Relaxed surfaces of TaPd3Te (Amm2)

Miller indices refer to the conventional cell with roughly a = 3.9 Å, b = 3.9 Å, c = 24.2 Å. A slab's termination, or an adsorbate's site, needn't be the most stable one. Unless it was free, the lattice is the bulk crystal's, which may come from another functional.

A (001) slab (6 Pd, 2 Ta and 2 Te atoms), relaxed in RPBE with the first 4 atoms held:
10
Lattice="3.8663 0 0 0 3.9623 0 0 0 24.7398" pbc="T T F"
Pd 1.933 0 11.248
Ta 0 1.981 11.271
Pd 0 0 13.269
Pd 1.933 1.981 13.32
Te 1.933 0 7.38
Pd 0 0 9.266
Pd 1.933 1.981 9.28
Ta 1.933 0 15.244
Pd 0 1.981 15.523
Te 0 0 17.362

A (001) slab with H added as an adsorbate (1 H, 12 Pd, 4 Ta and 4 Te atoms), relaxed in RPBE with the first 14 atoms held:
21
Lattice="3.8663 3.9623 0 -3.8663 3.9623 0 0 0 24.7398" pbc="T T F"
Te -1.933 3.962 6.13
Te 1.933 3.962 6.13
Pd 0 0 8.016
Pd -1.933 1.981 8.03
Pd 1.933 1.981 8.03
Pd 0 3.962 8.016
Ta 0 1.981 10.021
Pd -1.933 3.962 9.998
Pd 1.933 3.962 9.998
Ta 0 5.943 10.021
Pd 0 0 12.019
Pd 0 3.962 12.019
Pd -1.933 1.981 12.07
Pd 1.933 1.981 12.07
Ta -1.933 3.898 14.025
Ta 1.933 4.027 14.025
Pd 0.001 1.981 14.332
Pd -0.001 5.943 14.332
H 1.933 1.981 14.462
Te 0 0 16.156
Te 0 3.962 16.156

A (001) slab with H added as an adsorbate (1 H, 12 Pd, 4 Ta and 4 Te atoms), relaxed in RPBE with the first 14 atoms held:
21
Lattice="3.8663 3.9623 0 -3.8663 3.9623 0 0 0 24.7398" pbc="T T F"
Te -1.933 3.962 6.13
Te 1.933 3.962 6.13
Pd 0 0 8.016
Pd -1.933 1.981 8.03
Pd 1.933 1.981 8.03
Pd 0 3.962 8.016
Ta 0 1.981 10.021
Pd -1.933 3.962 9.998
Pd 1.933 3.962 9.998
Ta 0 5.943 10.021
Pd 0 0 12.019
Pd 0 3.962 12.019
Pd -1.933 1.981 12.07
Pd 1.933 1.981 12.07
Ta 1.933 3.692 14.106
Ta -1.933 4.235 14.106
Pd -0.448 1.982 14.409
Pd 0.448 5.945 14.409
H 1.933 1.982 14.951
Te 0 0.002 16.198
Te 0 3.964 16.198
